Relaxed structures: Pbcm TlF(001) on P63/m Ba4Ta2O9(0001)

2 cells of TlF(001) on 2 of Ba4Ta2O9(0001), with [100] along [11-20]; the film is strained by +0.4% and −1.8% in the plane and +1.0% along its normal. The learned potential PET-MAD placed the film on the substrate, for up to three pairs of terminations. DFT then relaxed up to 6 Å on each side of the interface, with the rest of the substrate held and the rest of the film rigid, and the same atoms of each slab alone.

The strained slab of Pbcm TlF(001) alone (32 F and 32 Tl atoms), relaxed in r2SCAN+rVV10:
64
Lattice="6.0695 0 0 0 10.5126 0 0 0 32" pbc="T T F"
Tl 3.296 2.128 7.015
Tl 0.227 4.755 7.004
Tl 3.297 7.383 7.014
Tl 0.228 10.012 7.006
F 5.687 2.29 7.134
F 3.911 4.919 7.136
F 5.691 7.545 7.13
F 3.913 10.174 7.137
F 3.923 1.914 9.541
F 5.685 4.547 9.536
F 3.922 7.172 9.543
F 5.687 9.803 9.533
Tl 0.311 2.057 9.605
Tl 3.215 4.691 9.606
Tl 0.315 7.314 9.603
Tl 3.217 9.947 9.606
Tl 3.213 2.21 12.18
F 5.642 2.433 12.179
Tl 0.323 4.815 12.182
F 3.971 5.054 12.178
Tl 3.213 7.466 12.18
F 5.642 7.689 12.179
Tl 0.323 10.072 12.182
F 3.971 10.31 12.178
F 3.961 1.834 14.727
Tl 0.319 2.042 14.729
F 5.649 4.463 14.725
Tl 3.223 4.697 14.727
F 3.961 7.09 14.727
Tl 0.319 7.299 14.729
F 5.649 9.719 14.725
Tl 3.223 9.953 14.727
Tl 3.213 2.21 17.274
F 5.642 2.433 17.273
Tl 0.323 4.815 17.276
F 3.971 5.054 17.273
Tl 3.213 7.466 17.274
F 5.642 7.689 17.273
Tl 0.323 10.072 17.276
F 3.971 10.31 17.273
F 3.961 1.834 19.821
Tl 0.319 2.042 19.824
F 5.649 4.463 19.819
Tl 3.223 4.697 19.822
F 3.961 7.09 19.821
Tl 0.319 7.299 19.824
F 5.649 9.719 19.819
Tl 3.223 9.953 19.822
Tl 3.215 2.198 22.396
Tl 0.32 4.818 22.4
Tl 3.215 7.454 22.396
Tl 0.32 10.074 22.4
F 5.685 2.333 22.466
F 3.93 4.97 22.466
F 5.685 7.589 22.466
F 3.93 10.227 22.466
F 3.911 1.968 24.863
F 5.7 4.589 24.868
F 3.911 7.224 24.863
F 5.7 9.845 24.868
Tl 0.233 2.122 24.996
Tl 3.311 4.756 24.989
Tl 0.233 7.378 24.996
Tl 3.311 10.012 24.989
